Relaxed point defects in Cr2B (I4/mcm)

Each is one defect in a periodic cell, named by the atoms that it adds and removes. Nearby atoms may have rearranged, and its site needn't be the most stable one. Unless it was free, the lattice is the bulk crystal's, which may come from another functional.

P in place of one B atom (B31Cr64P), relaxed in r2SCAN:
96
Lattice="-10.2164 0 0 5.1082 5.1082 8.4906 0 20.4328 16.9812" pbc="T T T"
Cr -4.265 1.71 2.124
Cr -9.352 1.756 2.169
B -7.647 2.564 3.206
B -2.564 2.569 3.206
Cr -4.265 3.406 4.249
Cr 0.851 3.408 4.248
Cr -6.81 4.265 4.249
Cr -1.703 4.261 4.249
B -5.108 5.108 5.327
B 0 5.108 5.307
Cr -3.394 4.256 6.362
Cr 1.7 4.258 6.366
Cr -6.823 5.96 6.362
Cr -1.7 5.959 6.366
Cr -4.256 6.823 6.362
Cr 0.847 6.811 6.364
B -5.108 5.108 7.358
B 0 5.108 7.431
B -7.677 7.672 7.408
B -2.544 7.677 7.408
Cr -3.353 5.973 8.444
Cr -5.973 6.864 8.444
Cr 1.699 5.963 8.49
Cr -0.843 6.819 8.489
Cr -4.253 8.517 8.49
Cr 0.848 8.515 8.491
Cr -6.819 9.374 8.489
Cr -1.701 9.368 8.491
B -2.553 7.663 9.552
B 2.553 7.663 9.552
B -5.108 10.216 9.552
B 0 10.216 9.552
Cr -0.848 8.515 10.612
Cr 4.253 8.517 10.614
Cr -3.398 9.374 10.614
Cr 1.701 9.368 10.612
Cr -6.819 11.059 10.614
Cr -1.701 11.065 10.612
Cr -4.253 11.915 10.614
Cr 0.848 11.918 10.612
B -5.108 10.216 11.673
B 0 10.216 11.667
B -7.677 12.761 11.696
B -2.544 12.756 11.696
Cr -3.406 11.063 12.739
Cr 1.702 11.06 12.739
Cr -5.959 11.916 12.738
Cr -0.843 11.918 12.739
Cr -4.256 13.61 12.742
Cr 0.847 13.622 12.739
Cr -6.823 14.472 12.742
Cr -1.7 14.474 12.738
B -2.552 12.772 13.797
B 2.556 12.769 13.797
B -5.108 15.325 13.777
B 0 15.325 13.797
Cr -5.951 13.623 14.855
Cr -0.851 13.625 14.856
Cr -3.406 14.481 14.855
Cr 1.703 14.478 14.855
Cr -6.81 16.168 14.855
Cr -1.703 16.171 14.855
Cr -4.265 17.026 14.855
Cr 0.851 17.024 14.856
B -5.108 15.325 15.928
B 0 15.325 15.921
B -7.647 17.869 15.898
B -2.564 17.864 15.898
Cr 0.865 18.677 16.934
Cr -1.756 19.568 16.934
Cr -3.407 16.173 16.982
Cr 1.71 16.168 16.98
Cr -5.957 17.026 16.982
Cr -0.855 17.024 16.98
Cr -4.265 18.722 16.98
Cr -6.807 19.578 16.98
B -2.555 17.878 18.043
B 2.555 17.878 18.043
B -5.108 20.433 18.043
P 0 20.433 18.043
Cr 4.265 18.722 19.105
Cr -3.409 19.578 19.105
Cr -6.807 21.288 19.105
Cr -0.865 18.677 19.151
Cr 1.756 19.568 19.151
Cr -1.756 21.297 19.151
B -5.108 20.433 20.164
B 0 20.433 20.236
Cr -3.408 21.283 21.229
Cr 1.714 21.285 21.233
Cr -5.955 22.136 21.23
Cr -0.852 22.147 21.233
B -2.556 22.985 22.288
B 2.552 22.989 22.288
Cr -0.847 23.838 23.346
Cr 4.256 23.827 23.343

Ni in place of one Cr atom (B32Cr63Ni), relaxed in r2SCAN:
96
Lattice="-10.2164 0 0 5.1082 5.1082 8.4906 0 20.4328 16.9812" pbc="T T T"
Cr -9.373 1.711 2.103
Cr -4.257 1.704 2.122
B -7.659 2.552 3.177
B -2.549 2.557 3.177
Cr -4.25 3.411 4.246
Cr 0.856 3.408 4.24
Cr -6.807 4.258 4.244
Cr -1.699 4.259 4.241
B -5.104 5.112 5.315
B 0.005 5.109 5.304
Cr -3.398 4.264 6.374
Cr 1.701 4.254 6.375
Cr -6.817 5.952 6.373
Cr -1.696 5.96 6.365
Cr -4.265 6.819 6.389
Cr 0.851 6.812 6.371
B -5.106 5.1 7.422
B -0.002 5.115 7.446
B -7.669 7.663 7.421
B -2.562 7.681 7.41
Cr -3.409 5.955 8.492
Cr 1.711 5.958 8.492
Cr -5.972 6.797 8.492
Cr -0.878 6.825 8.491
Ni -4.25 8.519 8.491
Cr 0.85 8.515 8.491
Cr -6.814 9.36 8.492
Cr -1.704 9.379 8.491
B -2.562 7.681 9.573
B 2.547 7.663 9.562
B -5.088 10.207 9.573
B -0.001 10.216 9.559
Cr -5.95 8.505 10.594
Cr -0.841 8.51 10.622
Cr -3.388 9.381 10.636
Cr 1.711 9.372 10.61
Cr -6.809 11.073 10.618
Cr -1.701 11.068 10.63
Cr -9.362 11.923 10.615
Cr -4.26 11.929 10.622
B -5.11 10.219 11.669
B 0.006 10.219 11.677
B -7.66 12.774 11.679
B -2.551 12.776 11.677
Cr -3.403 11.071 12.734
Cr 1.706 11.07 12.742
Cr -5.955 11.923 12.737
Cr -0.844 11.925 12.744
Cr -4.25 13.627 12.737
Cr 0.856 13.625 12.744
Cr -6.807 14.475 12.74
Cr -1.699 14.476 12.742
B -2.549 12.774 13.806
B 2.558 12.768 13.806
B -5.102 15.327 13.797
B -0.001 15.327 13.805
Cr 1.72 14.489 14.837
Cr -6.809 16.176 14.844
Cr -5.949 13.618 14.852
Cr -0.842 13.613 14.88
Cr -3.397 14.48 14.864
Cr -1.701 16.181 14.856
Cr -9.368 17.037 14.852
Cr -4.254 17.031 14.859
B -5.11 15.324 15.914
B 0.02 15.316 15.9
B -7.662 17.876 15.915
B -2.546 17.876 15.936
Cr -3.404 16.165 16.982
Cr 1.718 16.173 16.982
Cr -5.959 17.026 16.982
Cr -0.836 17 16.982
Cr -4.261 18.725 16.982
Cr 0.853 18.728 16.982
Cr -6.821 19.582 16.982
Cr -1.704 19.589 16.982
B -2.546 17.876 18.028
B 2.555 17.876 18.05
B -5.11 20.44 18.028
B 0.002 20.425 18.052
Cr -5.955 18.732 19.105
Cr -0.849 18.729 19.103
Cr -3.408 19.578 19.099
Cr 1.711 19.589 19.1
Cr -6.804 21.285 19.108
Cr -1.709 21.277 19.1
B -5.104 20.434 20.17
B 0.004 20.437 20.159
Cr -3.403 21.287 21.23
Cr 1.706 21.287 21.223
Cr -5.955 22.14 21.228
Cr -0.844 22.142 21.22
B -2.551 22.992 22.288
B 2.556 22.991 22.286
Cr -0.847 23.84 23.35
Cr 4.259 23.837 23.352

Ni in place of one B atom (B31Cr64Ni), relaxed in r2SCAN:
96
Lattice="-10.2164 0 0 5.1082 5.1082 8.4906 0 20.4328 16.9812" pbc="T T T"
Cr -4.269 1.716 2.127
Cr -9.333 1.781 2.17
B -7.642 2.567 3.209
B -2.567 2.575 3.209
Cr -4.263 3.402 4.249
Cr -6.815 4.263 4.249
Cr 0.849 3.412 4.251
Cr -1.703 4.26 4.25
B -5.108 5.108 5.31
B 0 5.108 5.307
Cr -3.412 4.249 6.367
Cr 1.696 4.259 6.362
Cr -6.805 5.967 6.367
Cr -1.696 5.957 6.362
Cr -9.368 6.811 6.363
Cr -4.249 6.805 6.367
B -5.108 5.108 7.447
B 0 5.108 7.434
B -7.683 7.676 7.404
B -2.541 7.683 7.404
Cr -3.327 5.992 8.444
Cr -5.992 6.89 8.444
Cr 1.703 5.963 8.488
Cr -0.84 6.824 8.487
Cr -4.253 8.513 8.488
Cr 0.845 8.518 8.49
Cr -6.824 9.377 8.487
Cr -1.698 9.372 8.49
B -2.545 7.671 9.552
B 2.545 7.671 9.552
B -5.108 10.216 9.552
B 0 10.216 9.552
Cr -0.845 8.518 10.614
Cr 4.253 8.513 10.616
Cr -3.392 9.377 10.617
Cr 1.698 9.372 10.614
Cr -6.824 11.056 10.617
Cr -1.698 11.061 10.614
Cr -4.253 11.92 10.616
Cr 0.845 11.914 10.614
B -5.108 10.216 11.67
B 0 10.216 11.682
B -7.683 12.757 11.7
B -2.541 12.75 11.7
Cr -3.405 11.064 12.741
Cr 1.706 11.062 12.74
Cr -5.957 11.913 12.742
Cr -0.846 11.923 12.74
Cr -4.249 13.628 12.737
Cr 0.848 13.621 12.741
Cr -6.805 14.466 12.737
Cr -1.696 14.476 12.742
B -2.552 12.773 13.797
B 2.556 12.769 13.797
B -5.108 15.325 13.794
B 0 15.325 13.797
Cr -5.954 13.618 14.855
Cr -0.849 13.628 14.852
Cr -3.402 14.479 14.855
Cr 1.703 14.477 14.853
Cr -6.815 16.17 14.855
Cr -1.703 16.173 14.853
Cr -4.263 17.031 14.855
Cr 0.849 17.021 14.852
B -5.108 15.325 15.912
B 0 15.325 15.925
B -7.642 17.865 15.895
B -2.567 17.858 15.895
Cr 0.884 18.651 16.934
Cr -1.781 19.549 16.934
Cr -3.41 16.169 16.98
Cr 1.716 16.164 16.977
Cr -5.953 17.023 16.98
Cr -0.855 17.028 16.978
Cr -4.269 18.717 16.977
Cr -6.812 19.578 16.978
B -2.563 17.87 18.043
B 2.563 17.87 18.043
B -5.108 20.433 18.043
Ni 0 20.433 18.043
Cr 4.269 18.717 19.108
Cr -3.405 19.578 19.107
Cr -6.812 21.288 19.107
Cr -0.884 18.651 19.151
Cr 1.781 19.549 19.151
Cr -1.781 21.316 19.151
B 0 20.433 20.148
B -5.108 20.433 20.16
Cr -3.412 21.282 21.233
Cr 1.696 21.292 21.228
Cr -5.956 22.136 21.232
Cr -0.859 22.129 21.228
B -2.556 22.985 22.288
B 2.552 22.989 22.288
Cr -0.848 23.838 23.344
Cr 4.249 23.845 23.348

Ti in place of one Cr atom (B32Cr63Ti, net moment 0.7 μB), relaxed in r2SCAN:
96
Lattice="-10.2164 0 0 5.1082 5.1082 8.4906 0 20.4328 16.9812" pbc="T T T"
Cr -4.259 1.699 2.122
Cr 0.859 1.691 2.138
B -7.653 2.552 3.172
B -2.56 2.553 3.185
Cr -4.255 3.407 4.245
Cr 0.847 3.401 4.248
Cr -1.703 4.257 4.245
Cr -6.812 4.258 4.251
B -5.11 5.102 5.306
B 0.003 5.104 5.303
Cr -3.4 4.252 6.361
Cr 1.704 4.258 6.373
Cr -1.695 5.944 6.36
Cr -6.813 5.958 6.36
Cr -4.249 6.799 6.353
Cr 0.849 6.807 6.369
B -2.525 7.649 7.33
B -5.096 5.104 7.418
B -0.001 5.109 7.441
B -7.666 7.674 7.418
Cr -3.372 5.952 8.491
Cr 1.7 5.961 8.491
Cr -6.025 6.745 8.491
Cr -0.856 6.821 8.491
Ti -4.285 8.485 8.491
Cr 0.852 8.511 8.491
Cr -1.704 9.344 8.491
Cr -6.818 9.399 8.491
B -0.004 10.214 9.544
B 2.55 7.674 9.563
B -2.525 7.649 9.651
B -5.122 10.245 9.651
Cr -0.833 8.517 10.623
Cr 4.245 8.522 10.628
Cr 1.698 9.37 10.62
Cr -6.827 11.076 10.621
Cr -1.702 11.069 10.606
Cr -9.368 11.923 10.611
Cr -4.254 11.938 10.623
Cr -3.382 9.389 10.654
B -5.11 10.226 11.663
B -0.002 10.223 11.681
B -7.666 12.774 11.678
B -2.548 12.769 11.681
Cr -3.405 11.067 12.741
Cr 1.703 11.068 12.736
Cr -5.958 11.921 12.736
Cr -0.852 11.919 12.737
Cr -4.255 13.623 12.736
Cr 0.847 13.617 12.733
Cr -6.812 14.474 12.731
Cr -1.703 14.474 12.736
B -2.56 12.769 13.796
B 2.563 12.769 13.809
B -5.11 15.331 13.791
B -0.002 15.334 13.809
Cr -5.941 13.625 14.849
Cr -0.863 13.63 14.843
Cr 1.726 14.497 14.818
Cr -9.362 17.046 14.849
Cr -3.41 14.479 14.852
Cr -6.81 16.177 14.865
Cr -1.719 16.184 14.851
Cr -4.259 17.031 14.861
B -0.014 15.354 15.821
B -5.112 15.322 15.928
B -7.665 17.875 15.928
B -2.554 17.877 15.931
Cr -3.409 16.171 16.981
Cr 1.682 16.174 16.981
Cr -5.958 17.029 16.981
Cr -0.841 17.022 16.981
Cr -4.26 18.727 16.981
Cr 0.849 18.73 16.981
Cr -6.816 19.578 16.981
Cr -1.701 19.579 16.981
B -2.554 17.877 18.031
B 2.551 17.875 18.035
B -5.11 20.433 18.031
B 0.012 20.429 18.053
Cr -5.956 18.728 19.102
Cr -0.855 18.728 19.103
Cr -3.405 19.582 19.099
Cr 1.708 19.577 19.111
Cr -6.803 21.268 19.112
Cr -1.704 21.283 19.112
B -5.105 20.429 20.168
B -0.001 20.427 20.166
Cr -3.405 21.283 21.221
Cr 1.703 21.284 21.226
Cr -5.958 22.137 21.227
Cr -0.852 22.135 21.226
B -2.548 22.985 22.281
B 2.55 22.99 22.285
Cr 4.253 23.836 23.35
Cr -0.848 23.836 23.351

Ti in place of one B atom (B31Cr64Ti), relaxed in r2SCAN:
96
Lattice="-10.2164 0 0 5.1082 5.1082 8.4906 0 20.4328 16.9812" pbc="T T T"
Cr -4.275 1.721 2.129
Cr -9.335 1.802 2.205
B -7.631 2.572 3.231
B -2.572 2.585 3.231
Cr -4.273 3.417 4.252
Cr 0.854 3.417 4.25
Cr -6.8 4.273 4.252
Cr -1.698 4.266 4.251
B 0 5.108 5.307
B -5.108 5.108 5.375
Cr -3.378 4.252 6.35
Cr -6.838 5.964 6.35
Cr -4.252 6.838 6.35
Cr 1.691 4.254 6.363
Cr -1.691 5.962 6.363
Cr 0.842 6.806 6.362
B -5.108 5.108 7.309
B 0 5.108 7.444
B -7.693 7.681 7.382
B -2.536 7.693 7.382
Cr -3.306 5.99 8.409
Cr -5.99 6.91 8.409
Cr 1.704 5.972 8.492
Cr -0.833 6.829 8.484
Cr -4.244 8.512 8.492
Cr 0.848 8.515 8.492
Cr -6.829 9.383 8.484
Cr -1.701 9.369 8.492
B -2.55 7.667 9.552
B 2.55 7.667 9.552
B -5.108 10.216 9.552
B 0 10.216 9.552
Cr -0.848 8.515 10.612
Cr 4.244 8.512 10.612
Cr -3.387 9.383 10.62
Cr 1.701 9.369 10.612
Cr -6.829 11.049 10.62
Cr -1.701 11.064 10.612
Cr -4.244 11.92 10.612
Cr 0.848 11.918 10.612
B 0 10.216 11.645
B -5.108 10.216 11.66
B -2.536 12.74 11.722
B -7.693 12.752 11.722
Cr -3.41 11.058 12.742
Cr 1.692 11.052 12.743
Cr -5.962 11.907 12.741
Cr -0.836 11.908 12.743
Cr 0.842 13.626 12.742
Cr -1.691 14.471 12.741
Cr -4.252 13.595 12.754
Cr -6.838 14.469 12.754
B -5.108 15.325 13.728
B -2.551 12.774 13.797
B 2.557 12.767 13.797
B 0 15.325 13.797
Cr -5.944 13.633 14.852
Cr -0.854 13.634 14.854
Cr -3.417 14.489 14.852
Cr 1.698 14.483 14.852
Cr -6.8 16.16 14.852
Cr -1.698 16.167 14.852
Cr -4.273 17.016 14.852
Cr 0.854 17.016 14.854
B -5.108 15.325 15.95
B 0 15.325 15.935
B -2.572 17.848 15.872
B -7.631 17.86 15.872
Cr 0.882 18.631 16.899
Cr -1.802 19.551 16.899
Cr -3.407 16.172 16.982
Cr 1.721 16.158 16.975
Cr -5.956 17.026 16.982
Cr -0.864 17.029 16.983
Cr -4.275 18.712 16.975
Cr -6.812 19.569 16.983
B -2.558 17.874 18.043
B 2.558 17.874 18.043
B -5.108 20.433 18.043
Ti 0 20.433 18.043
Cr 4.275 18.712 19.11
Cr -3.404 19.569 19.102
Cr -6.812 21.297 19.102
Cr -0.882 18.631 19.186
Cr 1.802 19.551 19.186
Cr -1.802 21.314 19.186
B -5.108 20.433 20.151
B 0 20.433 20.286
Cr -3.417 21.287 21.231
Cr 1.73 21.289 21.245
Cr -5.95 22.131 21.233
Cr -0.856 22.163 21.245
B -2.557 22.984 22.288
B 2.551 22.99 22.288
Cr -0.842 23.843 23.343
Cr 4.252 23.811 23.331

Co in place of one Cr atom (B32CoCr63, net moment 1.6 μB), relaxed in r2SCAN:
96
Lattice="-10.2164 0 0 5.1082 5.1082 8.4906 0 20.4328 16.9812" pbc="T T T"
Cr -9.371 1.711 2.105
Cr -4.258 1.706 2.122
B -7.66 2.553 3.183
B -2.549 2.557 3.179
Cr -4.254 3.407 4.246
Cr 0.855 3.407 4.241
Cr -6.807 4.259 4.246
Cr -1.701 4.26 4.242
B -5.104 5.112 5.314
B 0.004 5.11 5.305
Cr -3.399 4.263 6.372
Cr 1.703 4.256 6.372
Cr -6.816 5.953 6.375
Cr -1.699 5.961 6.366
Cr -4.263 6.819 6.387
Cr 0.85 6.814 6.37
B -5.108 5.102 7.423
B -0.001 5.113 7.439
B -7.668 7.661 7.423
B -2.562 7.677 7.432
Cr -3.412 5.954 8.492
Cr 1.709 5.957 8.492
Cr -5.959 6.811 8.492
Cr -0.869 6.821 8.491
Co -4.241 8.527 8.492
Cr 0.85 8.514 8.491
Cr -6.815 9.358 8.492
Cr -1.7 9.382 8.492
B -5.092 10.207 9.55
B -2.562 7.677 9.55
B 2.549 7.661 9.56
B 0.001 10.218 9.559
Cr -5.95 8.507 10.596
Cr -0.847 8.51 10.617
Cr -3.393 9.377 10.625
Cr 1.71 9.37 10.611
Cr -6.808 11.07 10.617
Cr -1.7 11.069 10.628
Cr -9.362 11.923 10.615
Cr -4.259 11.923 10.617
B -5.108 10.218 11.674
B 0.005 10.217 11.676
B -7.659 12.773 11.678
B -2.552 12.775 11.676
Cr -3.402 11.07 12.736
Cr 1.707 11.069 12.741
Cr -5.954 11.924 12.737
Cr -0.845 11.925 12.745
Cr -4.254 13.624 12.737
Cr 0.855 13.624 12.742
Cr -6.808 14.475 12.738
Cr -1.701 14.476 12.741
B -2.549 12.773 13.805
B 2.557 12.769 13.801
B -5.103 15.326 13.797
B 0 15.326 13.799
Cr 1.715 14.485 14.848
Cr -6.809 16.177 14.846
Cr -5.955 13.619 14.857
Cr -0.842 13.615 14.878
Cr -3.398 14.478 14.863
Cr -1.7 16.178 14.857
Cr -9.367 17.031 14.857
Cr -4.254 17.031 14.858
B -5.107 15.326 15.914
B 0.016 15.315 15.924
B -7.66 17.879 15.915
B -2.548 17.877 15.93
Cr -3.402 16.168 16.982
Cr 1.72 16.177 16.982
Cr -5.958 17.028 16.982
Cr -0.84 17.008 16.982
Cr -4.259 18.726 16.982
Cr 0.853 18.728 16.982
Cr -6.817 19.584 16.982
Cr -1.704 19.587 16.982
B -2.547 17.877 18.034
B 2.556 17.879 18.049
B -5.109 20.438 18.034
B 0 20.427 18.05
Cr -5.955 18.731 19.106
Cr -0.848 18.728 19.103
Cr -3.405 19.58 19.101
Cr 1.709 19.588 19.101
Cr -6.808 21.286 19.107
Cr -1.708 21.278 19.099
B -5.105 20.434 20.169
B 0.004 20.437 20.16
Cr -3.402 21.286 21.228
Cr 1.707 21.285 21.223
Cr -5.954 22.14 21.228
Cr -0.845 22.141 21.22
B -2.552 22.991 22.288
B 2.557 22.989 22.286
Cr -0.847 23.84 23.349
Cr 4.261 23.836 23.351

Co in place of one B atom (B31CoCr64, net moment 0.8 μB), relaxed in r2SCAN:
96
Lattice="-10.2164 0 0 5.1082 5.1082 8.4906 0 20.4328 16.9812" pbc="T T T"
Cr -4.269 1.716 2.126
Cr -9.342 1.772 2.164
B -7.647 2.565 3.208
B -2.565 2.57 3.208
Cr -4.262 3.402 4.247
Cr -6.814 4.262 4.247
Cr 0.848 3.412 4.252
Cr -1.704 4.261 4.25
B -5.108 5.108 5.304
B 0 5.108 5.307
Cr -3.411 4.249 6.365
Cr 1.696 4.26 6.361
Cr -6.805 5.967 6.365
Cr -1.696 5.956 6.361
Cr -9.369 6.812 6.363
Cr -4.249 6.805 6.365
B -5.108 5.108 7.445
B 0 5.108 7.433
B -7.678 7.673 7.406
B -2.543 7.678 7.406
Cr -3.336 5.983 8.449
Cr -5.983 6.881 8.449
Cr 1.702 5.964 8.488
Cr -0.839 6.825 8.487
Cr -4.253 8.514 8.488
Cr 0.847 8.518 8.49
Cr -6.825 9.377 8.487
Cr -1.699 9.37 8.49
B -2.549 7.668 9.552
B 2.549 7.668 9.552
B -5.108 10.216 9.552
B 0 10.216 9.552
Cr -0.847 8.518 10.614
Cr 4.253 8.514 10.616
Cr -3.392 9.377 10.617
Cr 1.699 9.37 10.614
Cr -6.825 11.056 10.617
Cr -1.699 11.063 10.614
Cr -4.253 11.919 10.616
Cr 0.847 11.915 10.614
B -5.108 10.216 11.67
B 0 10.216 11.68
B -7.678 12.759 11.698
B -2.543 12.755 11.698
Cr -3.404 11.064 12.741
Cr 1.706 11.063 12.738
Cr -5.956 11.913 12.743
Cr -0.846 11.923 12.738
Cr -4.249 13.628 12.739
Cr 0.847 13.621 12.741
Cr -6.805 14.466 12.739
Cr -1.696 14.477 12.743
B -2.552 12.772 13.797
B 2.556 12.769 13.797
B -5.108 15.325 13.8
B 0 15.325 13.797
Cr -5.955 13.618 14.857
Cr -0.848 13.629 14.852
Cr -3.402 14.478 14.857
Cr 1.704 14.477 14.854
Cr -6.814 16.171 14.857
Cr -1.704 16.172 14.854
Cr -4.262 17.031 14.857
Cr 0.848 17.021 14.852
B -5.108 15.325 15.914
B 0 15.325 15.924
B -7.647 17.868 15.896
B -2.565 17.863 15.896
Cr 0.875 18.66 16.94
Cr -1.772 19.558 16.94
Cr -3.409 16.171 16.98
Cr 1.716 16.164 16.978
Cr -5.955 17.024 16.98
Cr -0.855 17.027 16.978
Cr -4.269 18.716 16.978
Cr -6.811 19.577 16.978
B -2.559 17.873 18.043
B 2.559 17.873 18.043
B -5.108 20.433 18.043
Co 0 20.433 18.043
Cr -0.875 18.66 19.145
Cr 4.269 18.716 19.107
Cr -3.406 19.577 19.107
Cr 1.772 19.558 19.145
Cr -6.811 21.288 19.107
Cr -1.772 21.308 19.145
B 0 20.433 20.15
B -5.108 20.433 20.161
Cr -3.412 21.281 21.234
Cr 1.697 21.292 21.229
Cr -5.956 22.137 21.231
Cr -0.859 22.13 21.229
B -2.556 22.985 22.288
B 2.552 22.989 22.288
Cr -5.967 23.844 23.346
Cr -0.847 23.837 23.344

Bi in place of one Cr atom (B32BiCr63, net moment 0.1 μB), relaxed in r2SCAN:
96
Lattice="-10.2164 0 0 5.1082 5.1082 8.4906 0 20.4328 16.9812" pbc="T T T"
Cr -4.259 1.692 2.124
Cr 0.87 1.664 2.165
B -2.565 2.548 3.186
B -7.638 2.552 3.173
Cr -4.245 3.416 4.246
Cr 0.853 3.405 4.241
Cr -6.811 4.266 4.25
Cr -1.698 4.256 4.24
B -5.113 5.097 5.304
B 0.018 5.099 5.282
Cr -1.671 5.912 6.33
Cr -4.238 6.772 6.327
Cr -3.392 4.247 6.358
Cr 1.706 4.26 6.377
Cr -6.819 5.949 6.36
Cr 0.849 6.8 6.368
B -2.424 7.607 7.193
B -5.091 5.091 7.414
B -7.677 7.679 7.413
B 0 5.11 7.459
Cr -3.32 5.899 8.492
Cr 1.704 5.958 8.492
Cr -6.102 6.668 8.492
Cr -0.869 6.833 8.492
Bi -4.338 8.431 8.492
Cr 0.843 8.507 8.492
Cr -1.683 9.323 8.492
Cr -6.871 9.45 8.492
B -0.003 10.217 9.548
B 2.539 7.679 9.57
B -2.424 7.607 9.79
B -5.164 10.345 9.789
Cr 1.694 9.378 10.625
Cr -1.697 11.071 10.614
Cr -9.368 11.933 10.616
Cr -0.793 8.523 10.653
Cr 4.219 8.532 10.655
Cr -3.363 9.407 10.676
Cr -6.858 11.098 10.653
Cr -4.247 11.976 10.653
B -5.109 10.24 11.663
B 0.002 10.237 11.696
B -7.67 12.788 11.698
B -2.533 12.772 11.694
Cr -3.395 11.067 12.74
Cr 1.704 11.072 12.742
Cr -5.951 11.927 12.736
Cr -0.846 11.923 12.743
Cr -4.245 13.633 12.737
Cr 0.853 13.622 12.742
Cr -6.811 14.482 12.733
Cr -1.698 14.472 12.743
B -2.565 12.765 13.797
B 2.579 12.768 13.811
B -5.106 15.345 13.777
B -0.001 15.348 13.81
Cr -5.901 13.631 14.821
Cr -0.889 13.64 14.818
Cr -3.414 14.486 14.849
Cr 1.745 14.515 14.798
Cr -1.75 16.206 14.821
Cr -9.355 17.084 14.821
Cr -6.806 16.179 14.86
Cr -4.259 17.041 14.858
B -0.055 15.453 15.684
B -5.112 15.325 15.926
B -7.66 17.874 15.922
B -2.551 17.878 15.947
Cr -3.414 16.171 16.982
Cr 1.664 16.193 16.982
Cr -5.959 17.027 16.982
Cr -0.829 17.01 16.982
Cr -4.264 18.721 16.982
Cr 0.846 18.721 16.982
Cr -6.815 19.57 16.982
Cr -1.705 19.582 16.982
B -2.551 17.878 18.017
B 2.556 17.874 18.043
B -5.108 20.435 18.014
B 0.017 20.416 18.06
Cr -5.944 18.727 19.107
Cr -0.86 18.727 19.105
Cr -3.402 19.584 19.096
Cr 1.716 19.572 19.116
Cr -6.779 21.236 19.144
Cr -1.711 21.274 19.113
B -5.09 20.424 20.192
B -0.004 20.421 20.17
Cr -3.395 21.283 21.224
Cr 1.704 21.288 21.222
Cr -5.951 22.143 21.228
Cr -0.846 22.14 21.221
B -2.533 22.988 22.271
B 2.546 23.004 22.266
Cr -0.836 23.836 23.348
Cr 4.248 23.835 23.349

Bi in place of one B atom (B31BiCr64), relaxed in r2SCAN:
96
Lattice="-10.2164 0 0 5.1082 5.1082 8.4906 0 20.4328 16.9812" pbc="T T T"
Cr -4.267 1.736 2.131
Cr -9.293 1.917 2.252
B -7.605 2.587 3.288
B -2.583 2.61 3.287
Cr -4.28 3.412 4.254
Cr 0.852 3.427 4.254
Cr -6.803 4.284 4.254
Cr -1.689 4.275 4.258
B -5.105 5.11 5.348
B 0.003 5.11 5.34
Cr -3.381 4.242 6.349
Cr -6.829 5.978 6.35
Cr -4.238 6.833 6.35
Cr 1.7 4.249 6.365
Cr -1.694 5.971 6.365
Cr -9.364 6.814 6.356
B -5.105 5.11 7.197
B 0.003 5.109 7.404
B -7.717 7.696 7.398
B -2.52 7.721 7.398
Cr -3.211 6.006 8.353
Cr -6.003 7.004 8.353
Cr 1.68 5.967 8.482
Cr -0.816 6.829 8.483
Cr -4.249 8.541 8.483
Cr 0.836 8.538 8.493
Cr -6.825 9.399 8.483
Cr -1.677 9.384 8.492
B -2.536 7.68 9.504
B 2.541 7.679 9.505
B -5.106 10.218 9.587
B 0.002 10.218 9.593
Cr -0.852 8.52 10.612
Cr 4.236 8.522 10.621
Cr -3.371 9.379 10.621
Cr 1.701 9.364 10.611
Cr -6.841 11.057 10.621
Cr -1.696 11.072 10.612
Cr -9.36 11.916 10.611
Cr -4.23 11.914 10.621
B -5.106 10.218 11.634
B 0.002 10.218 11.639
B -7.714 12.74 11.779
B -2.52 12.718 11.779
Cr 1.7 11.044 12.745
Cr -3.414 11.053 12.749
Cr -5.954 11.901 12.744
Cr -0.823 11.915 12.745
Cr 0.837 13.635 12.749
Cr -1.68 14.477 12.744
Cr -4.244 13.605 12.76
Cr -6.828 14.464 12.76
B -2.541 12.775 13.777
B 2.56 12.761 13.777
B -5.106 15.326 13.789
B 0.003 15.326 13.831
Cr -5.946 13.615 14.848
Cr -3.395 14.486 14.848
Cr 1.707 14.476 14.847
Cr -6.817 16.166 14.848
Cr -1.702 16.176 14.847
Cr -4.266 17.037 14.848
Cr -0.858 13.629 14.856
Cr -9.353 17.023 14.856
B -5.106 15.326 15.885
B 0.002 15.326 15.895
B -7.603 17.848 15.889
B -2.583 17.823 15.889
Cr 0.899 18.54 16.843
Cr -1.891 19.538 16.843
Cr 1.721 16.145 16.974
Cr -3.426 16.159 16.983
Cr -5.939 17.006 16.983
Cr -0.854 17.003 16.973
Cr -4.287 18.715 16.974
Cr -6.782 19.577 16.973
B -2.567 17.865 17.995
B 2.573 17.865 17.994
B -5.105 20.434 18.078
Bi 0.003 20.434 18.067
Cr 4.272 18.699 19.112
Cr -3.409 19.559 19.111
Cr -6.802 21.309 19.111
Cr -0.918 18.518 19.234
Cr 1.919 19.514 19.233
Cr -1.913 21.354 19.234
B -5.105 20.434 20.125
B 0.003 20.434 20.422
Cr -3.422 21.283 21.235
Cr -5.941 22.125 21.239
Cr 1.725 21.296 21.251
Cr -0.859 22.157 21.251
B -2.562 22.985 22.267
B 2.554 22.999 22.268
Cr -0.848 23.838 23.338
Cr 4.243 23.818 23.331
